Relaxed structures: Pbca ZnSb(001) on R-3m Bi2GeTe4(0001)

2 cells of ZnSb(001) on 6 of Bi2GeTe4(0001), with [010] along [10-10]; the film is strained by +4.9% and −2.4% in the plane and −0.9% along its normal. The learned potential PET-MAD placed the film on the substrate, for up to three pairs of terminations. DFT then relaxed up to 6 Å on each side of the interface, with the rest of the substrate held and the rest of the film rigid, and the same atoms of each slab alone.

The interface (24 Bi, 12 Ge, 48 Sb, 48 Te and 48 Zn atoms), relaxed in r2SCAN+rVV10:
180
Lattice="0 7.5043 0 -12.9978 0 0 0 0 64" pbc="T T F"
Te -10.829 1.252 7.185
Te -6.496 1.252 7.185
Te -2.163 1.252 7.185
Te -12.995 5.005 7.185
Te -8.662 5.005 7.185
Te -4.33 5.005 7.185
Bi -12.992 0.002 8.928
Bi -8.66 0.002 8.928
Bi -4.327 0.002 8.928
Bi -10.826 3.754 8.928
Bi -6.493 3.754 8.928
Bi -2.161 3.754 8.928
Te -12.996 2.503 11.036
Te -8.663 2.503 11.036
Te -4.331 2.503 11.036
Te -10.829 6.255 11.036
Te -6.497 6.255 11.036
Te -2.164 6.255 11.036
Ge -10.831 1.251 12.673
Ge -6.499 1.251 12.673
Ge -2.166 1.251 12.673
Ge -8.665 5.003 12.673
Ge -4.333 5.003 12.673
Ge 0 5.003 12.673
Te -8.665 0 14.32
Te -4.333 0 14.32
Te 0 0 14.32
Te -10.831 3.752 14.32
Te -6.499 3.752 14.32
Te -2.166 3.752 14.32
Bi -8.665 2.501 16.413
Bi -4.333 2.501 16.413
Bi 0 2.501 16.413
Bi -10.831 6.254 16.413
Bi -6.499 6.254 16.413
Bi -2.166 6.254 16.413
Te -10.831 1.251 18.158
Te -6.499 1.251 18.158
Te -2.166 1.251 18.158
Te -8.665 5.003 18.158
Te -4.333 5.003 18.158
Te 0 5.003 18.158
Te -8.665 0 21.28
Te -4.333 0 21.28
Te 0 0 21.28
Te -10.831 3.752 21.28
Te -6.499 3.752 21.28
Te -2.166 3.752 21.28
Bi -8.665 2.501 23.025
Bi -4.333 2.501 23.025
Bi 0 2.501 23.025
Bi -10.831 6.254 23.025
Bi -6.499 6.254 23.025
Bi -2.166 6.254 23.025
Te -10.831 1.251 25.118
Te -6.499 1.251 25.118
Te -2.166 1.251 25.118
Te -8.665 5.003 25.118
Te -4.333 5.003 25.118
Te 0 5.003 25.118
Ge -8.665 0 26.765
Ge -4.333 0 26.765
Ge 0 0 26.765
Ge -10.831 3.752 26.765
Ge -6.499 3.752 26.765
Ge -2.166 3.752 26.765
Te -8.598 2.507 28.396
Te -4.334 2.528 28.428
Te -0.02 2.558 28.387
Te -10.83 6.281 28.428
Te -6.568 6.257 28.396
Te -2.148 6.311 28.388
Bi -10.882 1.313 30.446
Bi -4.286 5.062 30.444
Bi -6.513 1.303 30.461
Bi -2.16 1.287 30.547
Bi -0.007 5.041 30.547
Bi -8.656 5.056 30.462
Te -8.745 0.025 32.156
Te -12.935 0.089 32.242
Te -6.422 3.774 32.158
Te -2.23 3.841 32.24
Te -4.247 0.001 32.375
Te -10.922 3.757 32.378
Sb -8.32 2.397 34.889
Sb -6.868 6.154 34.889
Sb -1.634 2.177 35.017
Zn -12.299 3.662 34.977
Sb -0.559 5.929 35.014
Zn -2.89 7.414 34.97
Zn -9.17 0.074 35.581
Zn -6.017 3.824 35.556
Sb -3.578 3.5 36.594
Sb -11.616 7.252 36.597
Sb -10.176 3.541 36.681
Sb -5.01 7.292 36.68
Zn -6.628 1.823 36.968
Zn -12.942 1.951 37.033
Zn -8.549 5.568 36.972
Zn -2.254 5.707 37.027
Zn -3.073 2.073 38.727
Zn -12.122 5.822 38.725
Zn -9.557 2.065 38.76
Zn -5.638 5.815 38.756
Sb -6.915 3.512 38.999
Sb -0.406 3.546 39.048
Sb -8.28 7.266 38.999
Sb -1.791 7.299 39.045
Sb -11.518 2.23 40.68
Sb -5.019 2.23 40.68
Sb -10.175 5.984 40.678
Sb -3.676 5.984 40.678
Zn -8.988 3.639 40.872
Zn -2.489 3.639 40.872
Zn -12.705 7.386 40.868
Zn -6.207 7.386 40.868
Zn -12.237 3.637 42.806
Zn -5.738 3.637 42.806
Zn -9.454 7.388 42.805
Zn -2.955 7.388 42.805
Sb -8.27 2.233 42.998
Sb -1.771 2.233 42.998
Sb -6.92 5.986 43.002
Sb -0.421 5.986 43.002
Sb -10.175 3.476 44.688
Sb -3.676 3.476 44.688
Sb -11.515 7.231 44.693
Sb -5.016 7.231 44.693
Zn -12.703 2.073 44.879
Zn -6.205 2.073 44.879
Zn -8.989 5.823 44.881
Zn -2.49 5.823 44.881
Zn -9.449 2.079 46.821
Zn -2.95 2.079 46.821
Zn -12.244 5.824 46.815
Zn -5.745 5.824 46.815
Sb -6.921 3.473 47.011
Sb -0.423 3.473 47.011
Sb -8.274 7.23 47.009
Sb -1.775 7.23 47.009
Sb -11.518 2.23 48.702
Sb -5.019 2.23 48.702
Sb -10.175 5.984 48.7
Sb -3.676 5.984 48.7
Zn -8.988 3.639 48.894
Zn -2.489 3.639 48.894
Zn -12.705 7.386 48.89
Zn -6.207 7.386 48.89
Zn -12.237 3.637 50.828
Zn -5.738 3.637 50.828
Zn -9.454 7.388 50.827
Zn -2.955 7.388 50.827
Sb -8.27 2.233 51.02
Sb -1.771 2.233 51.02
Sb -6.92 5.986 51.024
Sb -0.421 5.986 51.024
Sb -10.206 3.482 52.699
Sb -3.707 3.482 52.699
Sb -11.482 7.237 52.7
Sb -4.983 7.237 52.7
Zn -12.826 2.022 52.924
Zn -6.327 2.022 52.924
Zn -8.864 5.769 52.927
Zn -2.365 5.769 52.927
Zn -10.048 1.663 54.653
Zn -3.549 1.663 54.653
Zn -11.682 5.434 54.658
Zn -5.183 5.434 54.658
Sb -6.88 3.494 55.01
Sb -0.381 3.494 55.01
Sb -8.327 7.246 55.012
Sb -1.828 7.246 55.012
Zn -12.304 0.077 55.839
Zn -5.805 0.077 55.839
Zn -9.412 3.828 55.801
Zn -2.913 3.828 55.801
Sb -11.544 2.333 56.835
Sb -5.045 2.333 56.835
Sb -10.162 6.078 56.831
Sb -3.663 6.078 56.831

The strained slab of Pbca ZnSb(001) alone (48 Sb and 48 Zn atoms), relaxed in r2SCAN+rVV10:
96
Lattice="0 7.5043 0 -12.9978 0 0 0 0 35.84" pbc="T T F"
Sb -8.343 2.408 6.938
Sb -1.843 2.41 6.938
Sb -6.865 6.157 6.94
Sb -0.367 6.159 6.941
Zn -9.034 0.126 7.9
Zn -2.537 0.128 7.898
Zn -12.675 3.881 7.915
Zn -6.177 3.878 7.914
Sb -10.137 3.61 8.771
Sb -3.638 3.61 8.771
Sb -11.57 7.364 8.77
Sb -5.071 7.364 8.769
Zn -6.831 1.761 9.105
Zn -0.331 1.762 9.104
Zn -8.385 5.518 9.104
Zn -1.89 5.521 9.103
Zn -9.595 2.118 10.824
Zn -3.095 2.119 10.824
Zn -12.105 5.869 10.822
Zn -5.605 5.867 10.821
Sb -6.945 3.59 11.091
Sb -0.446 3.59 11.091
Sb -8.255 7.342 11.09
Sb -1.756 7.343 11.09
Sb -10.178 6.061 12.749
Sb -3.679 6.061 12.749
Sb -11.521 2.307 12.751
Sb -5.022 2.307 12.751
Zn -8.991 3.715 12.943
Zn -2.492 3.715 12.943
Zn -12.708 7.463 12.939
Zn -6.21 7.463 12.939
Zn -12.24 3.714 14.877
Zn -5.741 3.714 14.877
Zn -9.457 7.464 14.876
Zn -2.958 7.464 14.876
Sb -8.273 2.31 15.069
Sb -1.774 2.31 15.069
Sb -6.923 6.062 15.073
Sb -0.424 6.062 15.073
Sb -10.178 3.552 16.759
Sb -3.679 3.552 16.759
Sb -11.518 7.308 16.764
Sb -5.019 7.308 16.764
Zn -12.706 2.15 16.95
Zn -6.207 2.15 16.95
Zn -8.992 5.899 16.952
Zn -2.493 5.899 16.952
Zn -9.452 2.156 18.892
Zn -2.953 2.156 18.892
Zn -12.247 5.9 18.886
Zn -5.748 5.9 18.886
Sb -6.924 3.55 19.082
Sb -0.425 3.55 19.082
Sb -8.277 7.306 19.08
Sb -1.778 7.306 19.08
Sb -11.521 2.307 20.773
Sb -5.022 2.307 20.773
Sb -10.178 6.061 20.771
Sb -3.679 6.061 20.771
Zn -8.991 3.715 20.965
Zn -2.492 3.715 20.965
Zn -12.708 7.463 20.961
Zn -6.21 7.463 20.961
Zn -12.24 3.714 22.899
Zn -5.741 3.714 22.899
Zn -9.457 7.464 22.898
Zn -2.958 7.464 22.898
Sb -8.273 2.31 23.091
Sb -1.774 2.31 23.091
Sb -6.923 6.062 23.095
Sb -0.424 6.062 23.095
Sb -10.209 3.559 24.77
Sb -3.71 3.559 24.77
Sb -11.485 7.314 24.771
Sb -4.986 7.314 24.771
Zn -12.829 2.098 24.995
Zn -6.33 2.098 24.995
Zn -8.867 5.845 24.998
Zn -2.368 5.845 24.998
Zn -10.051 1.739 26.724
Zn -3.552 1.739 26.724
Zn -11.684 5.51 26.729
Zn -5.186 5.51 26.729
Sb -6.883 3.571 27.081
Sb -0.384 3.571 27.081
Sb -8.33 7.323 27.083
Sb -1.831 7.323 27.083
Zn -12.307 0.154 27.91
Zn -5.808 0.154 27.91
Zn -9.415 3.904 27.872
Zn -2.916 3.904 27.872
Sb -11.546 2.41 28.906
Sb -5.048 2.41 28.906
Sb -10.165 6.155 28.902
Sb -3.666 6.155 28.902
